Relaxed surfaces of Th5Si4 (P41212)

Miller indices refer to the conventional cell with roughly a = 7.8 Å, c = 14.6 Å. A slab's termination, or an adsorbate's site, needn't be the most stable one. Unless it was free, the lattice is the bulk crystal's, which may come from another functional.

A (101) slab (32 Si and 40 Th atoms), relaxed in r2SCAN:
72
Lattice="7.8663 0 0 0 16.9837 0 0 0 29.5921" pbc="T T F"
Si 6.461 4.34 7.991
Si 5.03 0.134 8.196
Th 7.58 1.698 8.437
Th 3.993 2.807 8.726
Si 2.478 8.2 8.776
Th 1.085 5.55 9.148
Th 4.982 6.579 9.359
Th 6.735 15.106 9.517
Si 6.461 12.064 9.618
Th 1.485 12.766 9.87
Th 7.844 9.398 9.96
Th 3.999 10.376 10.2
Th 2.907 16.115 10.227
Si 5.496 0.812 10.475
Si 1.593 2.865 10.6
Si 4.504 13.37 10.601
Th 6.387 3.744 10.983
Si 3.447 4.642 11.12
Si 7.332 6.703 11.416
Th 2.498 7.55 11.739
Si 5.471 8.401 11.876
Si 0.525 14.77 12.031
Si 1.649 10.573 12.149
Th 0.062 0.873 12.25
Th 6.845 12.192 12.598
Th 5.385 15.55 12.662
Th 3.9 1.955 12.786
Th 1.074 4.685 13.077
Th 2.877 13.19 13.15
Si 2.358 16.217 13.238
Th 4.982 5.754 13.576
Th 7.803 8.568 13.807
Si 6.62 3.068 14.024
Th 3.959 9.528 14.4
Si 1.309 11.151 14.646
Si 6.267 0.653 14.812
Si 2.334 6.914 14.78
Si 5.242 13.4 14.946
Th 0.026 15.023 15.192
Si 2.686 4.498 15.568
Th 3.87 15.982 15.785
Th 1.049 1.812 16.016
Si 6.291 8.334 16.355
Th 6.81 11.36 16.442
Th 5.007 2.882 16.515
Th 7.833 5.612 16.806
Th 1.452 9 16.93
Th 2.912 12.358 16.994
Th 3.995 6.694 17.342
Si 5.582 13.977 17.444
Si 4.458 9.78 17.561
Si 1.538 16.149 17.716
Th 6.432 0.017 17.854
Si 3.399 0.864 18.176
Si 7.38 2.925 18.472
Th 2.454 3.823 18.609
Si 5.527 4.702 18.992
Si 0.57 11.18 18.992
Si 1.562 6.755 19.117
Th 6.84 8.436 19.365
Th 0.066 14.175 19.392
Th 3.911 15.152 19.632
Th 5.419 11.784 19.722
Si 2.528 12.486 19.974
Th 2.802 9.444 20.075
Th 1.049 0.988 20.233
Th 5.018 2.016 20.445
Si 6.411 16.351 20.816
Th 0.06 4.76 20.866
Th 3.647 5.868 21.155
Si 1.097 7.432 21.396
Si 2.528 3.227 21.601

A (101) slab (32 Si and 40 Th atoms), relaxed in r2SCAN with the first 26 atoms held:
72
Lattice="7.8663 0 0 0 16.9837 0 0 0 29.0653" pbc="T T F"
Th 2.462 3.859 12.103
Si 5.479 4.649 12.323
Si 0.528 11.161 12.43
Si 1.621 6.831 12.592
Th 0.088 14.208 12.617
Th 6.853 8.535 12.903
Th 5.404 11.891 12.981
Th 3.919 15.231 13.091
Th 1.066 1.008 13.49
Th 2.867 9.504 13.492
Si 2.387 12.524 13.504
Th 4.946 2.045 13.949
Th 7.779 4.882 14.212
Si 6.566 16.362 14.284
Th 3.948 5.856 14.782
Si 1.301 7.481 15.03
Si 6.245 13.99 15.142
Si 2.312 3.274 15.171
Si 5.234 9.783 15.283
Th 0.014 11.408 15.531
Si 2.633 0.901 16.029
Th 3.846 12.381 16.1
Th 1.013 15.218 16.363
Si 6.321 4.74 16.809
Th 6.8 7.759 16.82
Th 5 16.256 16.823
Th 3.811 9.506 8.046
Si 1.507 11.307 8.18
Si 6.558 0.63 8.327
Si 2.211 6.898 8.463
Si 5.088 13.4 8.477
Th 7.692 14.911 8.736
Th 4.07 16.11 9.036
Si 2.552 4.616 9.12
Th 1.102 1.889 9.513
Th 5.031 2.869 9.739
Si 6.186 8.482 9.746
Th 6.877 11.475 9.787
Th 1.315 9.101 10.188
Th 7.86 5.74 10.319
Th 2.916 12.521 10.443
Th 4.037 6.726 10.779
Si 5.551 14.108 10.784
Si 4.411 9.796 10.922
Si 1.639 16.149 10.908
Th 6.429 0.054 11.295
Si 3.457 0.947 11.464
Si 7.329 3.011 11.804
Th 7.828 2.019 17.17
Th 1.47 5.399 17.329
Th 2.904 8.733 17.355
Th 3.988 3.112 17.7
Si 5.568 10.39 17.761
Si 4.461 6.185 17.952
Si 1.521 12.593 18.049
Th 6.411 13.412 18.171
Si 3.361 14.307 18.502
Si 7.406 16.358 18.737
Th 2.49 0.286 19.147
Si 5.591 1.031 19.228
Si 0.579 7.571 19.394
Si 1.489 3.226 19.524
Th 6.817 4.929 19.678
Th 0.052 10.586 19.699
Th 3.883 11.568 19.949
Th 5.399 8.179 20.087
Th 2.875 5.833 20.377
Si 2.503 8.864 20.353
Th 0.948 14.416 20.46
Th 5.155 15.379 20.693
Th 7.795 1.322 21.02
Si 6.384 12.756 21.163

A (001) slab (16 Si and 20 Th atoms), relaxed in r2SCAN with the first 14 atoms held:
36
Lattice="7.8663 0 0 0 7.8663 0 0 0 29.9201" pbc="T T F"
Th 3.948 6.853 12.325
Si 6.321 1.301 12.376
Si 1.621 4.461 12.476
Th 4.021 2.867 13.457
Th 7.779 6.8 13.452
Si 2.312 0.528 14.433
Si 5.479 5.234 14.533
Th 7.852 2.92 14.584
Th 2.462 5.404 15.336
Th 4.946 0.014 16.088
Si 2.633 2.387 16.139
Si 7.339 5.554 16.239
Th 1.066 0.088 17.22
Th 5 3.846 17.215
Th 5.547 2.826 8.055
Si 0.437 2.169 8.714
Th 2.87 0.056 8.797
Si 4.905 5.601 8.971
Th 2.644 3.919 9.679
Th 6.729 7.734 9.739
Si 4.481 1.719 10.616
Si 1.287 6.345 10.794
Th 6.821 3.985 10.893
Th 1.466 1.472 11.589
Si 3.429 6.253 18.228
Si 6.563 1.534 18.33
Th 1.061 3.909 18.38
Th 6.42 6.393 19.073
Si 6.23 3.394 19.948
Si 1.573 6.617 19.916
Th 3.993 0.984 20.07
Th 7.822 1.024 21.025
Th 3.949 5.029 20.985
Si 2.055 2.931 21.323
Th 0 4.984 21.863
Si 5.739 7.109 22.008

A (110) slab (32 Si and 40 Th atoms), relaxed in r2SCAN with the first 27 atoms held:
72
Lattice="11.1246 0 0 0 15.0521 0 0 0 26.5712" pbc="T T F"
Th 2.075 4.515 11.318
Th 7.617 6.774 11.297
Th 0 7.526 11.292
Th 3.508 8.278 11.297
Th 9.05 10.537 11.318
Si 5.389 4.566 11.36
Si 9.863 4.666 11.364
Si 1.262 10.386 11.364
Si 5.736 10.486 11.36
Si 7.57 0.903 12.111
Si 3.554 14.149 12.111
Th 10.432 1.879 12.556
Th 0.692 13.173 12.556
Th 4.746 1.884 12.68
Th 6.378 13.168 12.68
Si 2.013 0.803 13.199
Si 9.112 14.249 13.199
Th 7.642 3.763 13.372
Th 3.482 11.289 13.372
Si 2.013 6.723 13.546
Si 9.112 8.329 13.546
Th 4.746 5.642 14.064
Th 6.378 9.41 14.064
Th 10.432 5.647 14.188
Th 0.692 9.405 14.188
Si 7.57 6.623 14.634
Si 3.554 8.429 14.634
Th 2.094 3.473 8.039
Th 9.03 11.58 8.039
Si 7.613 6.629 8.251
Si 3.512 8.423 8.251
Th 10.347 5.655 8.547
Th 0.778 9.397 8.547
Th 4.84 5.754 8.666
Th 6.284 9.298 8.666
Si 2.012 6.577 9.146
Si 9.113 8.475 9.146
Th 5.562 0 9.677
Si 10.861 2.898 9.709
Si 0.263 12.154 9.709
Si 4.326 2.861 9.802
Si 6.799 12.191 9.802
Th 7.632 3.084 9.969
Th 3.493 11.968 9.969
Th 2.022 0.732 10.101
Th 9.102 14.32 10.101
Th 0 0 15.426
Th 7.558 0.808 15.372
Si 9.914 2.866 15.401
Si 5.317 2.955 15.399
Si 5.808 12.097 15.399
Si 1.21 12.186 15.401
Th 3.566 14.244 15.372
Th 2.042 3.002 15.544
Th 9.082 12.05 15.544
Th 2.104 6.716 16.615
Th 9.021 8.336 16.615
Th 7.635 4.41 16.762
Th 3.49 10.642 16.762
Si 4.37 4.64 16.947
Si 6.755 10.412 16.947
Si 10.817 4.624 16.969
Th 5.562 7.526 16.968
Si 0.307 10.429 16.969
Si 2.027 0.723 17.566
Si 9.098 14.329 17.566
Th 4.788 1.721 18.052
Th 6.337 13.331 18.052
Th 10.444 1.936 18.18
Th 0.681 13.116 18.18
Si 7.62 1.071 18.421
Si 3.505 13.981 18.421

A (100) slab (32 Si and 40 Th atoms), relaxed in r2SCAN:
72
Lattice="7.8663 0 0 0 15.0521 0 0 0 32.408" pbc="T T F"
Si 5.235 4.558 8.02
Th 6.687 1.998 8.345
Th 2.756 3.079 8.685
Th 7.749 5.538 9.323
Th 4.119 6.8 9.608
Th 1.383 0.059 9.661
Si 6.382 14.327 9.747
Si 4.438 0.867 10.046
Si 6.747 8.231 10.037
Si 0.4 2.788 10.691
Si 2.505 10.384 10.723
Th 5.327 3.731 10.96
Th 3.916 13.056 10.986
Si 2.26 4.806 11.069
Th 7.79 12.007 11.199
Si 6.277 6.569 11.79
Th 4.951 9.368 12.114
Th 1.07 8.142 12.183
Th 6.761 0.739 12.366
Th 2.792 1.944 12.38
Si 1.587 14.145 12.641
Th 7.849 4.461 13.368
Th 3.87 5.643 13.405
Si 5.452 12.202 13.398
Th 2.461 11.307 13.647
Si 7.333 10.398 13.796
Si 5.147 2.904 13.953
Si 3.428 8.439 14.594
Si 1.263 0.867 14.664
Th 6.413 7.523 14.758
Si 1.555 6.714 14.96
Th 7.772 13.197 15.06
Th 3.936 14.374 15.124
Si 5.534 4.69 15.784
Th 4.976 10.591 16.124
Th 6.813 1.917 16.195
Th 1.053 9.443 16.213
Th 2.89 3.065 16.284
Si 2.332 12.216 16.624
Th 0.095 5.671 17.348
Th 3.93 6.848 17.284
Si 6.311 14.24 17.448
Si 6.603 8.394 17.744
Th 1.453 15.049 17.65
Si 4.438 0.913 17.814
Si 2.719 10.43 18.455
Si 0.533 2.872 18.612
Th 5.405 3.78 18.761
Si 2.415 4.676 19.01
Th 0.018 11.987 19.04
Th 3.996 13.169 19.003
Si 6.279 6.619 19.767
Th 1.106 8.266 20.042
Th 5.074 9.47 20.028
Th 6.796 0.616 20.225
Th 2.916 1.842 20.294
Si 1.59 14.096 20.618
Th 0.076 4.481 21.209
Si 5.607 12.333 21.339
Th 3.95 5.53 21.422
Th 2.54 11.257 21.448
Si 5.361 2.858 21.685
Si 7.466 10.314 21.717
Si 1.119 0.705 22.371
Si 3.428 8.393 22.362
Si 1.484 6.801 22.661
Th 6.483 7.585 22.747
Th 3.747 14.326 22.8
Th 0.117 13.064 23.085
Th 5.11 10.605 23.723
Th 1.179 9.524 24.063
Si 2.632 12.084 24.388

A (221) slab (64 Si and 80 Th atoms), relaxed in r2SCAN with the first 65 atoms held:
144
Lattice="11.1246 0 0 5.5623 30.6138 0 0 0 25.913" pbc="T T F"
Si 5.389 2.834 10.8
Si 9.863 2.932 10.823
Th 6.254 26.893 10.806
Th 10.309 19.213 10.92
Si 14.674 21.95 10.898
Th 11.941 26.865 10.927
Si 13.133 29.71 10.873
Th 4.87 19.196 11.043
Th 7.617 5.017 11.14
Th 9.07 12.674 11.119
Th 11.125 5.757 11.271
Th 5.562 13.413 11.26
Th 9.044 24.892 11.266
Th 3.508 6.496 11.413
Th 13.179 14.153 11.392
Th 15.995 30.588 11.488
Th 11.941 22.919 11.605
Si 14.674 27.835 11.633
Th 10.309 30.571 11.611
Si 4.301 16.239 11.709
Si 10.951 16.336 11.732
Si 13.133 20.075 11.659
Th 6.254 22.891 11.726
Th 9.05 8.714 11.844
Th 7.637 16.379 11.782
Si 12.386 8.557 11.862
Si 5.736 8.656 11.876
Si 7.575 29.413 11.925
Si 9.117 21.85 11.987
Th 7.642 1.679 12.633
Si 2.013 4.559 13.342
Si 3.554 12.122 13.28
Si 11.298 25.316 13.391
Th 14.612 25.258 13.423
Si 6.824 25.415 13.404
Th 11.817 11.081 13.541
Si 5.389 17.636 13.535
Th 13.2 17.594 13.484
Si 9.112 6.137 13.633
Si 7.57 13.897 13.608
Si 9.863 17.733 13.558
Th 4.746 3.401 13.655
Th 6.378 11.053 13.661
Th 10.432 3.384 13.778
Th 7.617 19.819 13.875
Th 9.07 27.476 13.853
Th 3.482 9.08 14.001
Th 11.125 20.559 14.006
Th 5.562 28.215 13.995
Th 14.632 21.298 14.148
Th 13.179 28.955 14.127
Th 10.432 14.776 14.223
Th 6.378 7.107 14.34
Th 4.746 14.759 14.346
Si 9.863 0.427 14.444
Si 7.57 4.263 14.394
Si 9.112 12.023 14.368
Si 5.389 0.524 14.467
Th 2.075 0.566 14.517
Th 11.817 7.079 14.461
Si 12.386 23.359 14.597
Si 5.736 23.458 14.611
Th 9.05 23.515 14.578
Si 3.554 6.038 14.722
Si 13.137 13.601 14.66
Si 5.808 26.339 7.939
Si 12.325 26.485 8.013
Si 7.595 5.302 8.134
Si 9.101 13.073 8.091
Si 4.43 18.816 8.122
Si 10.647 18.875 8.05
Th 9.018 26.323 8.134
Th 10.387 4.357 8.223
Th 6.269 12.059 8.181
Th 11.868 12.201 8.231
Th 4.801 4.406 8.318
Si 3.548 7.118 8.434
Th 9.025 10.084 8.444
Si 13.114 14.864 8.415
Th 7.586 18.656 8.357
Th 5.585 21.575 8.405
Th 11.131 29.245 8.374
Th 13.217 20.719 8.603
Th 14.613 28.321 8.581
Th 10.296 15.827 8.789
Th 4.865 15.88 8.811
Th 11.924 8.128 8.879
Th 9.135 22.221 8.929
Th 7.65 29.976 8.929
Si 4.38 1.433 8.981
Si 10.798 1.508 8.95
Si 2.025 5.296 9.004
Th 6.275 7.984 8.979
Si 3.53 13.02 8.973
Si 11.359 24.471 9.049
Si 6.804 24.358 9.091
Th 14.605 24.576 9.15
Th 7.645 1.63 9.166
Si 7.574 14.606 9.23
Si 9.11 6.991 9.292
Th 13.185 17.539 9.764
Th 2.044 2.792 10.649
Si 11.252 10.513 10.592
Si 6.864 10.57 10.609
Si 7.492 20.448 10.626
Si 9.18 27.946 10.561
Th 3.505 10.441 10.66
Th 7.625 16.433 15.51
Si 13.136 19.364 16.039
Si 14.673 26.944 15.955
Th 7.641 1.726 16.105
Th 9.055 9.386 16.102
Si 5.799 9.504 16.214
Si 12.369 9.618 16.179
Si 4.304 1.932 16.304
Th 3.577 11.743 16.343
Si 9.093 20.954 16.293
Th 11.821 25.964 16.283
Si 7.586 28.791 16.298
Si 10.846 1.859 16.399
Th 1.99 4.071 16.376
Th 6.374 25.861 16.379
Th 4.736 18.149 16.477
Th 10.428 18.096 16.457
Th 9.047 5.644 16.696
Th 7.662 13.253 16.664
Th 14.585 23.887 16.782
Si 9.093 26.891 16.842
Th 5.528 4.739 16.92
Th 11.161 12.403 16.855
Si 7.553 19.114 16.852
Th 10.409 29.556 16.948
Th 13.157 15.333 16.952
Th 6.305 21.783 17.01
Th 3.468 7.672 17.146
Si 9.997 15.159 17.147
Th 11.834 21.923 17.076
Si 13.158 28.596 17.142
Th 15.917 29.575 17.071
Si 5.096 15.115 17.218
Si 14.664 20.903 17.17
Si 6.771 7.483 17.252
Si 11.373 7.612 17.323
Th 2.075 1.028 17.939

A (111) slab (32 Si and 40 Th atoms), relaxed in r2SCAN with the first 29 atoms held:
72
Lattice="11.1246 0 0 5.5623 16.047 0 0 0 25.7688" pbc="T T F"
Si 2.008 3.847 10.888
Si 9.117 11.781 11.129
Th 6.254 10.711 11.209
Th 11.941 6.659 11.319
Th 9.044 8.661 11.321
Th 11.941 10.663 11.323
Th 6.254 6.611 11.434
Si 9.117 5.541 11.513
Si 13.133 13.475 11.755
Si 14.674 11.498 12.185
Th 2.075 1.091 12.264
Si 5.389 1.124 12.32
Si 9.863 1.216 12.36
Th 15.995 14.236 12.512
Th 10.309 14.198 12.63
Si 7.575 13.004 12.741
Th 7.617 3.217 13.027
Th 11.125 3.924 13.283
Th 3.508 4.628 13.549
Th 3.487 8.654 13.509
Si 11.298 8.716 13.487
Si 6.824 8.812 13.518
Th 13.205 15.721 13.93
Si 12.386 6.582 14.342
Th 9.07 10.766 14.311
Si 5.736 6.678 14.373
Th 9.05 6.74 14.351
Th 5.562 11.47 14.577
Th 13.179 12.177 14.833
Th 1.966 5.257 8.246
Th 5.334 5.876 8.161
Si 5.842 10.749 8.295
Si 12.313 10.822 8.385
Th 9.009 10.59 8.462
Th 9.102 6.631 8.67
Th 2.177 1.53 8.768
Si 6.726 8.512 9.033
Si 11.391 8.623 9.047
Th 3.503 8.774 9.247
Th 11.073 13.457 9.21
Th 14.609 12.528 9.253
Si 7.55 4.36 9.84
Th 7.558 14.024 9.833
Th 10.365 3.226 9.977
Si 10.893 0.193 10.183
Si 4.29 0.059 10.254
Th 4.848 3.173 10.283
Th 7.647 0.151 10.503
Si 3.599 5.926 10.526
Si 2.024 2.452 15.064
Th 10.444 1.136 15.386
Th 4.741 1.176 15.4
Si 10.903 14.087 15.512
Si 15.438 14.112 15.494
Si 9.072 3.933 15.611
Th 7.608 14.26 15.782
Si 7.566 1.93 15.946
Si 3.55 9.895 16.298
Th 11.832 8.805 16.446
Si 3.519 3.782 16.458
Th 6.308 4.611 16.474
Th 11.806 4.739 16.538
Th 6.355 8.684 16.522
Th 3.478 6.758 16.603
Si 7.584 11.493 16.91
Si 9.1 9.573 17.102
Th 13.178 15.114 17.256
Si 10.064 15.073 17.5
Si 16.27 15.138 17.505
Si 13.158 11.276 17.726
Th 10.377 12.179 17.785
Th 4.81 12.268 17.827

A (302) slab (80 Si and 100 Th atoms), relaxed in r2SCAN:
180
Lattice="7.8663 0 0 0 47.8185 0 0 0 27.2228" pbc="T T F"
Th 0.133 5.38 7.834
Si 0.413 2.31 8.15
Th 1.222 9.096 8.094
Si 6.511 21.766 8.083
Th 6.749 32.988 8.126
Th 5.429 3.075 8.272
Si 2.461 25.829 8.286
Th 0.189 12.823 8.374
Th 6.18 38.615 8.442
Si 6.408 29.938 8.511
Th 2.462 42.554 8.601
Th 3.878 6.475 8.672
Th 1.429 30.696 8.677
Si 5.406 35.659 8.662
Si 1.68 37.791 8.715
Th 2.844 34.016 8.764
Si 3.346 39.529 8.838
Si 7.084 41.615 8.837
Si 2.337 3.754 8.893
Th 5.323 10.37 8.946
Si 1.327 15.515 8.888
Th 7.597 19.146 8.939
Si 5.304 43.237 8.893
Si 1.731 45.757 8.862
Th 7.068 47.529 8.916
Th 3.92 14.017 9.046
Si 4.968 17.603 8.952
Th 4.02 20.405 9.026
Th 1.098 23.196 9.053
Th 4.98 24.25 9.07
Th 2.835 0.735 9.162
Th 7.822 27.27 9.246
Si 6.799 7.752 9.262
Th 3.953 28.278 9.333
Si 4.464 31.351 9.293
Si 2.417 11.397 9.605
Si 6.371 5.198 10.295
Th 0.036 36.019 10.302
Si 2.816 9.095 10.538
Th 7.687 44.05 10.489
Th 6.77 15.916 10.572
Si 0.483 32.928 10.569
Th 0.952 40.012 10.584
Si 6.343 12.787 10.696
Si 5.231 1.158 10.844
Th 3.811 37.167 10.822
Si 1.579 20.665 10.862
Th 3.972 45.055 10.943
Th 2.767 17.138 11.029
Th 4.876 41.052 10.986
Si 1.323 46.777 11.045
Th 0.084 2.719 11.116
Si 5.464 18.717 11.105
Th 6.384 21.71 11.104
Si 3.451 22.627 11.097
Si 7.321 24.727 11.061
Th 5.36 33.769 11.096
Si 5.434 26.497 11.205
Si 1.624 28.764 11.219
Th 1.16 6.574 11.271
Th 2.479 25.63 11.273
Th 3.927 3.851 11.41
Th 1.415 13.703 11.422
Th 6.812 30.468 11.45
Si 6.507 38.426 11.539
Th 0.091 10.34 11.622
Si 2.289 34.532 11.622
Si 2.278 42.6 11.61
Th 5.124 7.655 11.721
Si 4.369 14.563 11.915
Th 2.843 31.515 11.867
Th 4.069 11.518 12.165
Th 6.694 47.108 12.723
Si 6.218 36.191 12.851
Th 7.838 19.161 12.954
Th 1.119 22.973 13.038
Si 2.614 39.981 13.028
Th 7.769 27.013 13.095
Si 6.248 44.046 13.123
Th 2.917 0.429 13.234
Si 0.43 16.102 13.239
Th 3.888 20.249 13.181
Si 5.555 2.082 13.28
Si 1.68 4.203 13.307
Th 4.96 24.181 13.33
Th 6.523 5.031 13.447
Si 7.495 7.979 13.571
Th 3.918 28.038 13.567
Si 1.264 29.692 13.592
Si 5.197 32.012 13.631
Th 1.382 44.831 13.555
Si 3.562 5.906 13.652
Th 5.315 16.873 13.668
Th 7.851 33.666 13.656
Th 2.589 8.854 13.776
Si 5.613 9.683 13.916
Si 1.622 11.804 13.943
Th 1.027 37.523 13.893
Th 6.85 13.457 13.988
Th 7.821 41.456 14.042
Si 4.363 45.602 13.984
Si 2.315 17.658 14.1
Th 3.836 34.691 14.128
Si 6.547 21.723 14.195
Th 5.052 38.731 14.184
Th 3.905 42.543 14.269
Si 2.285 25.513 14.372
Th 2.761 14.596 14.499
Th 0.135 2.368 15.057
Si 0.436 47.141 15.308
Th 6.776 30.19 15.356
Th 1.191 6.231 15.501
Th 4.024 3.545 15.601
Si 6.211 19.104 15.612
Si 6.222 27.172 15.601
Si 2.574 23.278 15.684
Th 5.348 0.183 15.8
Th 7.86 10.034 15.813
Th 2.879 31.236 15.773
Th 6.412 36.074 15.949
Th 5.093 7.312 15.952
Si 5.557 32.94 16.004
Si 1.5 35.207 16.017
Th 4.017 11.167 16.107
Th 1.427 27.935 16.127
Si 7.384 39.077 16.125
Th 2.45 39.994 16.119
Si 1.531 42.987 16.118
Si 5.256 14.927 16.178
Th 0.943 20.652 16.237
Si 3.387 36.977 16.162
Th 6.7 44.566 16.194
Th 0.039 16.649 16.28
Si 1.298 12.727 16.379
Th 7.744 24.537 16.4
Si 5.513 41.039 16.361
Si 2.41 1.099 16.527
Th 4.885 21.692 16.639
Si 6.749 4.791 16.685
Th 3.754 17.654 16.733
Si 4.416 28.776 16.654
Th 2.836 45.788 16.65
Si 2.438 8.688 16.928
Th 3.969 25.685 16.921
Si 6.351 2.488 17.618
Si 0.53 30.353 17.93
Th 0.02 33.426 17.89
Si 2.865 6.134 17.961
Th 3.889 34.434 17.976
Th 6.768 13.151 18.061
Th 1.047 37.454 18.152
Th 5.031 38.509 18.17
Th 0.087 41.299 18.197
Th 7.854 47.687 18.177
Th 1.39 3.516 18.277
Si 6.27 10.132 18.33
Th 3.135 14.175 18.306
Si 1.37 18.467 18.329
Th 3.664 42.558 18.283
Si 1.035 44.101 18.271
Si 5.26 46.189 18.335
Si 5.664 15.947 18.361
Si 3.151 20.089 18.386
Si 7.28 22.175 18.385
Si 5.613 23.913 18.508
Th 6.778 27.688 18.459
Th 5.362 31.009 18.545
Th 7.811 7.41 18.551
Th 6.395 19.15 18.622
Si 1.472 26.046 18.561
Si 2.475 31.766 18.712
Th 4.122 1.063 18.849
Th 2.247 23.089 18.781
Si 6.394 35.875 18.936
Th 1.496 10.81 18.951
Th 5.155 4.79 19.129
Si 4.346 11.575 19.073
Th 2.816 28.716 19.097
Si 2.578 39.938 19.139
Th 4.066 8.506 19.389

A (103) slab (48 Si and 60 Th atoms), relaxed in r2SCAN:
108
Lattice="7.8663 0 0 0 27.9906 0 0 0 28.1154" pbc="T T F"
Th 1.101 1.02 8.084
Th 1.851 13.295 8.119
Si 1.551 26.021 8.096
Th 7.815 23.593 8.273
Th 6.362 26.665 8.411
Si 5.251 18.162 8.541
Th 6.858 15.726 8.729
Th 4.916 1.848 8.813
Si 2.423 3.592 8.812
Si 1.577 10.46 9.02
Si 4.571 13.788 8.951
Si 1.968 21.817 8.996
Si 3.397 27.258 9.235
Si 2.033 6.001 9.288
Th 7.776 8.056 9.306
Th 7.789 19.626 9.541
Th 3.734 24.155 9.474
Th 3.044 16.298 9.779
Th 6.842 11.794 10.065
Th 3.719 8.418 10.268
Th 3.959 20.194 10.304
Si 6.241 22.122 10.379
Si 7.259 0.827 10.466
Th 7.807 3.978 10.512
Si 0.626 14.253 10.719
Si 6.525 24.594 10.706
Si 5.669 17.652 10.839
Th 1.029 26.356 11.019
Th 2.905 12.296 11.057
Th 2.474 1.509 11.182
Th 3.956 4.685 11.208
Si 1.223 9.835 11.337
Si 6.262 6.587 11.385
Si 5.486 2.118 11.732
Th 5.491 14.643 11.712
Th 4.98 27.035 11.847
Th 1.077 22.531 11.984
Si 1.637 19.428 12.109
Th 1.4 6.871 12.202
Si 2.46 14.957 12.447
Th 0.19 16.85 12.462
Si 5.307 11.729 12.683
Th 6.487 20.036 12.724
Si 1.62 3.855 13.04
Si 4.398 7.196 13.016
Th 6.718 9.161 12.955
Th 5.11 23.202 12.989
Si 2.729 24.972 13.068
Th 4.015 17.513 13.39
Si 3.494 20.62 13.367
Th 7.815 1.324 13.474
Si 2.389 27.452 13.538
Th 0.095 12.954 13.644
Th 2.902 9.714 13.963
Th 6.835 5.182 14.152
Th 4.028 1.942 14.472
Th 3.881 13.573 14.641
Si 6.322 15.435 14.577
Si 7.428 22.267 14.748
Th 0.082 25.374 14.726
Si 6.662 17.915 15.047
Si 0.465 7.7 15.099
Si 5.553 11.041 15.075
Th 1.177 19.685 15.126
Th 2.784 5.736 15.161
Si 1.374 3.167 15.432
Th 2.554 22.851 15.391
Th 4.123 26.037 15.654
Si 6.393 27.93 15.669
Th 5.333 8.025 15.913
Si 5.57 23.459 16.006
Th 5.011 20.356 16.132
Th 1.046 15.852 16.269
Th 1.557 0.253 16.403
Si 1.552 12.778 16.383
Si 2.328 8.309 16.73
Si 5.156 5.062 16.778
Th 0.022 10.211 16.907
Th 6.407 13.388 16.934
Th 6.839 2.601 17.058
Th 4.962 16.531 17.097
Si 1.736 25.235 17.277
Si 4.559 0.644 17.396
Si 2.592 18.293 17.409
Th 3.874 10.918 17.603
Si 3.326 14.069 17.649
Si 2.308 20.765 17.737
Th 7.652 6.478 17.848
Th 0.025 22.692 17.811
Th 2.909 3.102 18.05
Th 6.978 26.589 18.337
Th 7.667 18.732 18.642
Th 3.856 23.261 18.574
Th 3.843 6.841 18.809
Si 5.966 8.896 18.828
Si 7.33 15.629 18.88
Si 5.51 4.437 19.095
Si 5.901 21.07 19.119
Si 0.638 1.108 19.165
Si 6.356 11.304 19.303
Th 0.983 13.049 19.303
Th 2.925 27.161 19.386
Si 1.318 24.725 19.575
Th 2.429 16.222 19.704
Th 3.881 19.294 19.842
Th 5.784 1.601 19.996
Th 5.034 13.876 20.031
Si 5.484 16.866 20.02

A (102) slab (32 Si and 40 Th atoms), relaxed in r2SCAN:
72
Lattice="7.8663 0 0 0 21.7734 0 0 0 25.921" pbc="T T F"
Si 5.623 19.65 8.062
Th 7.818 10.017 8.316
Th 6.895 13.548 8.333
Th 1.17 2.873 8.397
Si 2.481 5.513 8.633
Si 2.103 7.973 8.591
Si 0.443 16.128 8.576
Th 2.867 14.337 8.887
Th 5.436 16.844 8.875
Si 1.606 21.758 8.93
Th 6.447 0.56 9.008
Th 4.954 3.795 8.967
Th 3.865 10.513 9.177
Th 0.24 19.176 9.489
Si 3.469 1.315 9.845
Si 1.306 12.102 9.828
Si 2.389 17.112 9.765
Th 7.85 6.202 10.206
Th 3.883 19.991 10.294
Si 6.288 8.922 10.516
Si 5.192 14.177 10.652
Si 7.318 3.092 10.805
Th 3.992 7.028 10.771
Th 1.438 9.364 11.267
Th 2.496 3.867 11.373
Th 0.03 15.529 11.509
Th 6.743 11.756 11.56
Si 6.273 18.154 11.732
Si 6.569 20.714 11.658
Th 1.104 0.731 11.808
Si 5.511 4.586 11.769
Si 4.44 9.858 12.038
Th 3.862 16.404 12.23
Th 2.903 12.515 12.426
Th 4.966 1.585 12.465
Si 1.625 6.527 12.718
Si 5.558 14.044 13.203
Th 6.836 8.056 13.495
Th 1.033 18.985 13.456
Th 7.795 4.166 13.691
Si 0.507 10.713 13.883
Th 5.037 19.84 14.113
Si 2.34 2.417 14.189
Si 1.578 15.984 14.152
Si 2.636 21.63 14.263
Th 3.963 5.041 14.412
Th 2.81 8.815 14.361
Th 6.429 16.703 14.548
Th 5.371 11.207 14.654
Th 0.059 13.543 15.15
Si 3.385 17.478 15.116
Si 1.259 6.394 15.269
Si 2.355 11.649 15.405
Th 7.816 0.579 15.628
Th 3.917 14.369 15.715
Si 5.239 8.469 16.093
Si 7.402 19.256 16.076
Si 6.322 3.459 16.156
Th 4.173 1.394 16.432
Th 7.798 10.058 16.744
Th 2.513 20.011 16.913
Th 1.502 3.726 17.046
Th 6.8 6.234 17.034
Th 1.02 16.776 16.954
Si 5.539 20.586 16.991
Si 4.376 4.442 17.345
Si 6.036 12.598 17.33
Si 6.414 15.058 17.288
Th 5.103 17.698 17.524
Th 2.961 7.023 17.588
Th 3.885 10.554 17.605
Si 1.69 0.921 17.859
